Relaxed point defects in CuP15 (P-1)

Each is one defect in a periodic cell, named by the atoms that it adds and removes. Nearby atoms may have rearranged, and its site needn't be the most stable one. Unless it was free, the lattice is the bulk crystal's, which may come from another functional.

One P vacancy (Cu4P59, charge +2, atomic moments summing to 0.6 μB), relaxed in r2SCAN+rVV10:
63
Lattice="0.2521 5.8247 -9.6894 -9.6417 -7.0908 0.0848 -9.7453 7.1223 -0.0972" pbc="T T T"
P -13.391 7.142 -8.876
P -3.7 7.269 -8.751
P -6.78 2.01 -8.638
P -3.659 2.321 -8.517
P -16.66 6.943 -8.467
P -13.311 2.455 -8.384
P -10.126 7.279 -8.45
P -7 7.262 -8.366
P -10.121 0.074 -8.246
P -10.174 9.526 -8.208
P -6.961 9.508 -8.136
P -9.929 2.243 -7.554
P -14.842 6.44 -7.374
P -11.887 6.533 -7.405
P -5.219 6.57 -7.319
P -11.91 -0.621 -7.194
P -5.309 2.693 -7.12
P -2.216 2.795 -6.928
P -8.601 6.723 -6.929
P -8.489 -0.391 -6.788
P -14.835 2.806 -6.818
P -11.884 2.77 -6.747
P -8.584 9.894 -6.687
P -4.907 0.919 -5.761
P -12.296 8.077 -5.833
P -8.987 1.481 -5.672
P -12.276 0.924 -5.616
P -14.577 0.959 -5.589
Cu -8.477 -2.27 -5.504
Cu -8.701 5.048 -5.412
P -8.582 8.195 -5.339
P -10.516 -2.29 -4.421
P -10.727 4.775 -4.404
P -4.589 4.841 -4.179
Cu -10.61 8.193 -4.238
P -6.912 4.827 -4.063
Cu -10.596 1.107 -4.042
P -14.267 4.763 -3.895
P -6.866 -2.305 -3.833
P -10.526 -3.985 -3.079
P -10.613 3.121 -3
P -10.506 -0.818 -2.85
P -4.251 3.036 -2.908
P -10.574 6.32 -2.892
P -7.243 3.011 -2.848
P -16.966 3.041 -2.647
P -13.936 3.008 -2.577
P -13.902 -0.725 -2.491
P -7.211 6.397 -2.507
P -7.229 -0.676 -2.358
P -4.206 -0.7 -2.336
P -12.124 -3.605 -1.628
P -8.955 3.507 -1.582
P -9.039 -3.596 -1.467
P -12.154 3.598 -1.472
P -12.113 -1.356 -1.426
P -8.989 5.758 -1.42
P -12.13 5.852 -1.37
P -9.013 -1.335 -1.284
P -5.719 3.398 -1.32
P -5.787 -3.464 -0.958
P -15.354 -1.403 -0.99
P -5.737 -1.197 -0.832

Cu in place of one P atom (Cu5P59, charge -3, atomic moments summing to 0.5 μB), relaxed in r2SCAN+rVV10:
64
Lattice="0.2521 5.8247 -9.6894 -9.6417 -7.0908 0.0848 -9.7453 7.1223 -0.0972" pbc="T T T"
P -13.464 7.368 -8.764
P -3.768 7.236 -8.731
P -13.438 2.439 -8.381
P -10.174 7.315 -8.396
P -10.147 0.106 -8.26
P -3.739 2.469 -8.324
P -7.069 7.221 -8.341
P -6.967 0.357 -8.182
P -10.246 2.354 -8.091
P -7.025 9.474 -8.139
P -10.225 9.552 -8.095
P -6.951 2.57 -7.859
P -11.956 6.576 -7.391
P -14.931 6.62 -7.279
P -5.278 6.551 -7.294
P -11.933 -0.558 -7.182
P -8.657 6.713 -6.875
P -8.533 -0.353 -6.775
P -14.918 2.761 -6.817
P -11.966 2.782 -6.837
P -2.278 2.759 -6.792
P -8.587 9.882 -6.661
P -8.678 2.786 -6.629
Cu -5.188 2.824 -6.417
Cu -8.769 4.796 -5.66
P -12.27 8.014 -5.725
P -14.618 0.94 -5.565
P -12.276 0.976 -5.597
Cu -8.466 -2.278 -5.505
P -4.745 0.784 -5.422
P -8.525 8.191 -5.312
P -8.626 1.138 -5.229
P -4.865 4.342 -4.689
P -10.495 -2.265 -4.394
P -10.697 4.818 -4.427
P -6.984 4.691 -4.219
Cu -10.552 8.2 -4.2
Cu -10.571 1.11 -4.045
P -14.203 4.979 -4.017
P -6.79 -2.166 -3.91
P -10.499 -3.967 -3.06
P -10.606 3.139 -3.072
P -4.235 2.938 -2.997
P -7.292 2.963 -2.875
P -10.563 6.31 -2.874
P -10.467 -0.807 -2.81
P -16.887 3.107 -2.827
P -13.903 3.115 -2.779
P -7.169 6.343 -2.699
P -13.778 -0.66 -2.603
P -7.133 -0.683 -2.281
P -4.149 -0.696 -2.242
P -12.157 -3.587 -1.667
P -8.969 3.493 -1.599
P -8.92 -3.622 -1.525
P -5.696 3.387 -1.453
P -12.145 3.494 -1.537
P -8.899 5.755 -1.497
P -12.109 -1.325 -1.418
P -8.945 -1.377 -1.281
P -12.083 5.738 -1.332
P -15.266 -1.334 -1.192
P -15.423 3.431 -1.23
P -5.665 -1.426 -0.821

P in place of one Cu atom (Cu3P61, charge +2), loosely relaxed in r2SCAN+rVV10:
64
Lattice="0.2521 5.8247 -9.6894 -9.6417 -7.0908 0.0848 -9.7453 7.1223 -0.0972" pbc="T T T"
P -3.82 7.214 -8.766
P -13.459 7.245 -8.706
P -7.107 0.096 -8.396
P -13.446 2.412 -8.413
P -10.216 0.088 -8.339
P -3.735 2.414 -8.316
P -7.126 7.194 -8.276
P -10.25 2.344 -8.159
P -7.07 2.353 -8.186
P -10.309 7.218 -8.061
P -7.079 9.458 -8.116
P -10.347 9.451 -7.887
P -15.092 6.562 -7.403
P -5.293 6.54 -7.279
P -11.972 -0.58 -7.24
P -12.148 6.545 -7.074
P -8.635 -0.425 -6.865
P -11.949 2.791 -6.875
P -5.37 2.775 -6.898
P -14.929 2.799 -6.843
P -8.639 2.744 -6.695
P -8.617 6.677 -6.741
P -2.411 2.753 -6.604
P -8.602 9.905 -6.601
P -5.231 0.934 -5.678
P -12.262 0.965 -5.656
P -14.582 0.968 -5.598
Cu -8.539 4.73 -5.638
Cu -8.48 -2.272 -5.52
P -12.745 8.053 -5.511
P -8.585 1.082 -5.316
P -8.177 8.238 -5.2
P -10.575 4.838 -4.587
P -10.505 -2.377 -4.453
P -10.25 8.206 -4.283
P -14.228 4.983 -4.151
Cu -10.559 1.092 -4.107
P -6.836 4.801 -4.092
P -4.51 4.81 -4.146
P -6.797 -2.169 -3.964
P -10.544 3.204 -3.154
P -10.363 -3.999 -3.009
P -10.416 6.304 -3.006
P -10.472 -0.912 -2.859
P -7.206 3.004 -2.865
P -4.241 2.955 -2.931
P -13.84 3.19 -2.859
P -16.8 3.119 -2.842
P -4.196 -0.594 -2.47
P -7.093 6.379 -2.534
P -13.794 -0.806 -2.417
P -7.138 -0.655 -2.373
P -8.941 3.543 -1.657
P -12.094 3.713 -1.663
P -12.101 -3.813 -1.606
P -8.792 -3.641 -1.483
P -12.098 5.988 -1.522
P -12.025 -1.543 -1.388
P -8.887 5.797 -1.439
P -8.909 -1.387 -1.332
P -5.709 3.363 -1.312
P -15.323 3.522 -1.286
P -15.306 -1.441 -0.954
P -5.616 -1.315 -0.931

P in place of one Cu atom (Cu3P61, charge +4), loosely relaxed in r2SCAN+rVV10:
64
Lattice="0.2521 5.8247 -9.6894 -9.6417 -7.0908 0.0848 -9.7453 7.1223 -0.0972" pbc="T T T"
P -3.835 7.192 -8.773
P -7.035 0.047 -8.503
P -13.456 2.394 -8.457
P -10.248 0.074 -8.374
P -7.017 2.353 -8.344
P -7.101 7.201 -8.3
P -10.267 2.345 -8.206
P -13.567 7.187 -8.178
P -10.349 7.205 -8.185
P -7.062 9.464 -8.147
P -10.366 9.473 -8.035
P -3.823 2.335 -7.907
P -5.293 6.543 -7.26
P -11.977 -0.582 -7.238
P -15.346 6.559 -7.068
P -8.606 -0.493 -7.048
P -14.92 2.823 -6.874
P -11.949 2.815 -6.922
P -8.591 2.812 -6.893
P -8.663 6.659 -6.857
P -11.965 6.531 -6.841
P -5.601 2.787 -6.724
P -8.65 9.934 -6.709
P -2.23 2.809 -6.497
P -12.207 1 -5.684
Cu -8.513 4.735 -5.681
P -14.566 1.008 -5.6
Cu -8.492 -2.263 -5.545
P -8.389 1.088 -5.523
P -6.027 1.014 -5.406
P -12.245 8.141 -5.34
P -8.351 8.235 -5.323
P -10.55 4.764 -4.614
P -10.522 -2.318 -4.458
P -14.252 4.971 -4.2
P -10.362 8.212 -4.202
Cu -10.401 1.082 -4.136
P -6.834 4.813 -4.096
P -4.503 4.767 -4.141
P -6.823 -2.225 -3.946
P -10.485 3.178 -3.139
P -10.425 -3.919 -2.987
P -13.844 3.147 -2.98
P -10.459 6.215 -3.014
P -10.415 -0.89 -2.832
P -16.813 3.045 -2.845
P -4.24 2.972 -2.825
P -7.207 3.053 -2.807
P -7.096 6.435 -2.59
P -13.792 -0.758 -2.496
P -4.195 -0.643 -2.479
P -7.119 -0.723 -2.327
P -12.125 3.614 -1.726
P -8.936 3.608 -1.607
P -12.112 -3.695 -1.515
P -8.799 -3.691 -1.478
P -12.121 5.883 -1.528
P -8.881 5.875 -1.462
P -12.037 -1.416 -1.393
P -8.892 -1.435 -1.287
P -15.267 3.427 -1.337
P -5.716 3.461 -1.255
P -15.295 -1.326 -0.991
P -5.57 -1.404 -0.928

P in place of one Cu atom (Cu3P61, charge -2), loosely relaxed in r2SCAN+rVV10:
64
Lattice="0.2521 5.8247 -9.6894 -9.6417 -7.0908 0.0848 -9.7453 7.1223 -0.0972" pbc="T T T"
P -3.669 7.321 -8.954
P -6.977 7.191 -8.729
P -13.363 2.505 -8.473
P -10.215 7.174 -8.453
P -6.941 9.474 -8.471
P -10.09 0.194 -8.366
P -13.433 7.218 -8.291
P -10.263 9.442 -8.3
P -6.958 0.159 -8.175
P -10.161 2.442 -8.106
P -3.707 2.337 -7.985
P -6.932 2.393 -7.957
P -5.21 6.537 -7.616
P -11.891 -0.526 -7.385
P -8.474 6.611 -7.211
P -14.936 2.741 -6.987
P -11.758 6.572 -7.01
P -8.527 9.931 -7.031
P -11.924 2.813 -6.871
P -15.069 6.628 -6.913
P -8.617 -0.375 -6.804
P -2.015 2.732 -6.658
P -8.606 2.787 -6.571
P -5.29 2.679 -6.462
P -14.613 0.861 -5.799
P -12.287 0.936 -5.756
P -8.119 8.205 -5.773
Cu -8.611 -2.345 -5.594
Cu -8.669 4.847 -5.574
P -11.691 8.103 -5.412
P -5.299 0.945 -5.246
P -8.68 1.095 -5.236
P -9.719 8.115 -4.463
P -10.626 -2.321 -4.386
P -10.658 4.909 -4.297
Cu -10.663 1.117 -4.164
P -14.246 4.845 -4.123
P -4.644 5.057 -4.108
P -6.879 -2.295 -4.019
P -6.98 4.977 -4.014
P -10.645 3.102 -3.123
P -10.652 -3.966 -2.956
P -14.011 2.97 -2.954
P -10.542 -0.756 -2.885
P -17.03 3.017 -2.906
P -7.23 3.075 -2.874
P -4.206 3.225 -2.883
P -10.694 6.251 -2.56
P -7.163 -0.742 -2.446
P -14 -0.544 -2.378
P -7.367 6.417 -2.354
P -4.176 -0.857 -2.32
P -12.274 3.247 -1.648
P -8.993 3.365 -1.623
P -9.011 -3.573 -1.55
P -12.161 -3.35 -1.504
P -8.974 -1.324 -1.382
P -12.137 -1.121 -1.388
P -15.495 3.292 -1.363
P -5.722 3.501 -1.343
P -12.262 5.446 -1.246
P -9.069 5.578 -1.241
P -5.745 -1.543 -0.966
P -15.425 -1.316 -0.897

P in place of one Cu atom (Cu3P61, charge -4), loosely relaxed in r2SCAN+rVV10:
64
Lattice="0.2521 5.8247 -9.6894 -9.6417 -7.0908 0.0848 -9.7453 7.1223 -0.0972" pbc="T T T"
P -13.467 7.36 -9.12
P -3.744 7.333 -8.757
P -10.061 7.213 -8.647
P -13.389 2.518 -8.358
P -7.032 0.118 -8.319
P -7.02 7.264 -8.349
P -10.181 9.431 -8.265
P -10.113 0.15 -8.234
P -3.658 2.454 -8.241
P -7.011 9.498 -8.108
P -6.864 2.339 -7.966
P -10.129 2.397 -8.021
P -11.944 6.346 -7.934
P -14.888 6.418 -7.684
P -5.229 6.591 -7.311
P -11.918 -0.512 -7.211
P -8.647 6.674 -6.931
P -8.541 -0.452 -6.758
P -14.903 2.803 -6.778
P -11.891 2.828 -6.78
P -2.086 2.409 -6.726
P -8.622 9.797 -6.656
P -5.132 2.501 -6.617
P -8.511 2.728 -6.535
P -12.222 7.488 -5.933
P -4.686 0.461 -5.738
P -14.566 0.967 -5.565
P -12.224 0.995 -5.59
Cu -8.587 4.776 -5.585
Cu -8.552 -2.379 -5.474
P -8.749 8.122 -5.353
P -8.493 1.044 -5.19
P -10.598 4.89 -4.407
P -10.545 -2.397 -4.349
P -4.56 4.74 -4.105
P -14.259 4.957 -4.074
Cu -10.497 1.101 -4.033
P -6.86 4.854 -4.037
P -6.846 -2.191 -3.915
P -2.757 1.72 -3.929
P -10.617 -4.221 -3.053
P -10.518 3.173 -3.084
P -10.471 -0.847 -2.853
P -4.183 2.909 -2.799
P -13.931 3.118 -2.825
P -10.538 6.392 -2.826
P -7.123 3.113 -2.699
P -17.003 3.184 -2.726
P -13.845 -0.729 -2.534
P -7.249 6.489 -2.535
P -4.163 -0.651 -2.368
P -7.118 -0.582 -2.356
P -12.147 3.523 -1.637
P -8.916 3.539 -1.557
P -12.068 -3.612 -1.487
P -12.071 -1.377 -1.423
P -12.115 5.773 -1.422
P -8.979 5.774 -1.39
P -8.872 -3.387 -1.257
P -8.897 -1.221 -1.283
P -15.443 3.502 -1.265
P -5.746 3.706 -1.101
P -15.389 -1.179 -0.997
P -5.667 -1.356 -0.904

P in place of one Cu atom (Cu3P61, charge +1, atomic moments summing to 0.5 μB), relaxed in r2SCAN+rVV10:
64
Lattice="0.2521 5.8247 -9.6894 -9.6417 -7.0908 0.0848 -9.7453 7.1223 -0.0972" pbc="T T T"
P -3.769 7.201 -8.785
P -13.394 2.399 -8.478
P -7.071 0.236 -8.417
P -13.485 7.236 -8.382
P -10.294 9.412 -8.351
P -6.985 9.373 -8.353
P -10.209 0.197 -8.348
P -7.095 7.108 -8.311
P -3.837 2.386 -8.206
P -10.306 7.148 -8.204
P -10.232 2.463 -8.125
P -7.052 2.497 -8.135
P -5.249 6.531 -7.29
P -11.929 -0.502 -7.218
P -15.222 6.633 -7.186
P -14.94 2.797 -6.978
P -8.611 10.025 -7.029
P -8.606 -0.328 -6.942
P -11.97 2.874 -6.894
P -2.168 2.971 -6.928
P -11.988 6.708 -6.858
P -8.654 6.724 -6.785
P -5.409 2.783 -6.71
P -8.644 2.871 -6.649
Cu -8.429 -2.235 -5.679
P -14.605 1.013 -5.653
P -12.266 1.048 -5.666
P -5.535 0.978 -5.478
Cu -8.692 4.853 -5.47
P -12.149 8.496 -5.548
P -8.38 8.499 -5.506
P -8.569 1.136 -5.343
P -10.487 -2.182 -4.626
P -10.298 8.415 -4.39
P -6.717 -2.269 -4.07
Cu -10.542 1.138 -4.143
P -14.08 4.881 -4.111
P -10.595 4.931 -4.135
P -4.637 4.856 -4.136
P -6.966 4.839 -3.955
P -10.402 -3.827 -3.281
P -10.468 -0.815 -2.952
P -16.827 3.034 -2.953
P -4.238 2.97 -2.994
P -10.548 3.087 -3.029
P -13.881 3.001 -2.908
P -7.199 2.925 -2.844
P -7.072 -0.744 -2.497
P -13.885 -0.796 -2.406
P -4.039 -0.811 -2.303
P -10.503 6.189 -2.341
P -7.261 6.27 -2.261
P -12.059 -3.738 -1.764
P -8.86 -3.638 -1.681
P -12.184 3.268 -1.57
P -12.024 -1.485 -1.497
P -8.891 -1.392 -1.476
P -8.911 3.222 -1.537
P -15.389 3.372 -1.357
P -5.655 3.286 -1.328
P -8.904 5.418 -1.073
P -12.178 5.474 -1.148
P -5.66 -1.46 -0.981
P -15.289 -1.527 -0.88

P in place of one Cu atom (Cu3P61, charge +3, atomic moments summing to 0.5 μB), loosely relaxed in r2SCAN+rVV10:
64
Lattice="0.2521 5.8247 -9.6894 -9.6417 -7.0908 0.0848 -9.7453 7.1223 -0.0972" pbc="T T T"
P -3.837 7.218 -8.84
P -10.233 0.103 -8.458
P -7.002 0.089 -8.547
P -13.461 2.413 -8.482
P -10.259 2.374 -8.25
P -6.993 2.391 -8.343
P -7.123 7.202 -8.285
P -13.522 7.2 -8.1
P -10.353 7.213 -8.105
P -7.064 9.463 -8.139
P -10.367 9.481 -7.984
P -3.797 2.345 -7.838
P -11.963 -0.576 -7.33
P -5.276 6.536 -7.317
P -8.593 -0.48 -7.132
P -15.348 6.563 -7.086
P -11.945 2.817 -6.96
P -14.909 2.8 -6.876
P -8.593 2.831 -6.918
P -8.656 6.685 -6.789
P -5.601 2.781 -6.688
P -11.944 6.559 -6.725
P -8.634 9.947 -6.677
P -2.21 2.816 -6.419
P -12.183 0.981 -5.751
Cu -8.568 4.732 -5.664
Cu -8.468 -2.212 -5.567
P -14.535 0.967 -5.631
P -8.4 1.078 -5.581
P -6.053 0.99 -5.411
P -8.341 8.271 -5.275
P -12.161 8.174 -5.22
P -10.504 -2.078 -4.485
P -10.577 4.645 -4.549
Cu -10.368 1.074 -4.225
P -4.555 4.838 -4.153
P -14.231 4.963 -4.181
P -6.883 4.812 -4.086
P -10.291 8.284 -4.043
P -6.807 -2.18 -3.949
P -10.422 -3.742 -3.133
P -10.498 3.038 -3.124
P -13.889 3.086 -3.012
P -4.233 3.024 -2.89
P -16.859 3.095 -2.863
P -10.496 6.045 -2.943
P -10.417 -0.742 -2.801
P -7.193 2.998 -2.847
P -13.855 -0.709 -2.478
P -7.192 6.373 -2.531
P -4.127 -0.713 -2.417
P -7.078 -0.685 -2.317
P -12.164 3.415 -1.721
P -12.079 -3.614 -1.635
P -8.863 -3.582 -1.551
P -8.927 3.428 -1.601
P -12.109 5.671 -1.467
P -12.061 -1.35 -1.415
P -15.3 3.395 -1.358
P -8.938 5.683 -1.416
P -8.884 -1.345 -1.289
P -5.705 3.43 -1.296
P -15.335 -1.362 -0.98
P -5.562 -1.439 -0.916

P in place of one Cu atom (Cu3P61, charge -1, atomic moments summing to 0.5 μB), loosely relaxed in r2SCAN+rVV10:
64
Lattice="0.2521 5.8247 -9.6894 -9.6417 -7.0908 0.0848 -9.7453 7.1223 -0.0972" pbc="T T T"
P -3.681 7.309 -8.938
P -6.984 7.177 -8.7
P -13.374 2.493 -8.46
P -6.94 9.458 -8.457
P -10.107 0.192 -8.374
P -10.236 7.168 -8.432
P -6.971 0.155 -8.275
P -13.424 7.224 -8.275
P -10.271 9.436 -8.301
P -10.176 2.443 -8.105
P -6.942 2.414 -8.023
P -3.72 2.359 -7.96
P -5.212 6.522 -7.587
P -11.893 -0.534 -7.372
P -8.493 6.604 -7.189
P -14.941 2.728 -6.966
P -15.117 6.589 -7.025
P -11.772 6.587 -6.967
P -8.533 9.924 -7.024
P -8.593 -0.404 -6.873
P -11.93 2.813 -6.862
P -2.021 2.767 -6.654
P -8.588 2.806 -6.612
P -5.35 2.71 -6.523
P -14.611 0.854 -5.768
P -8.158 8.201 -5.754
P -12.255 0.932 -5.744
Cu -8.605 -2.345 -5.59
Cu -8.659 4.853 -5.573
P -11.737 8.156 -5.407
P -5.466 0.914 -5.302
P -8.574 1.081 -5.298
P -10.614 -2.318 -4.368
P -9.76 8.2 -4.43
P -10.646 4.916 -4.292
Cu -10.556 1.102 -4.173
P -14.253 4.872 -4.136
P -4.637 5.071 -4.094
P -6.883 -2.296 -4.01
P -6.977 4.99 -3.997
P -10.607 3.101 -3.134
P -13.997 2.974 -3.006
P -10.654 -3.968 -2.939
P -10.518 -0.76 -2.866
P -17.029 3.001 -2.915
P -7.217 3.088 -2.859
P -4.199 3.241 -2.873
P -10.681 6.244 -2.539
P -7.157 -0.766 -2.414
P -13.993 -0.528 -2.367
P -4.169 -0.862 -2.31
P -7.367 6.425 -2.335
P -12.265 3.227 -1.688
P -8.982 3.364 -1.611
P -9.001 -3.596 -1.539
P -12.16 -3.33 -1.484
P -8.968 -1.35 -1.355
P -12.131 -1.102 -1.373
P -15.466 3.27 -1.397
P -5.711 3.509 -1.327
P -12.254 5.42 -1.25
P -9.06 5.574 -1.218
P -5.725 -1.567 -0.955
P -15.417 -1.309 -0.886
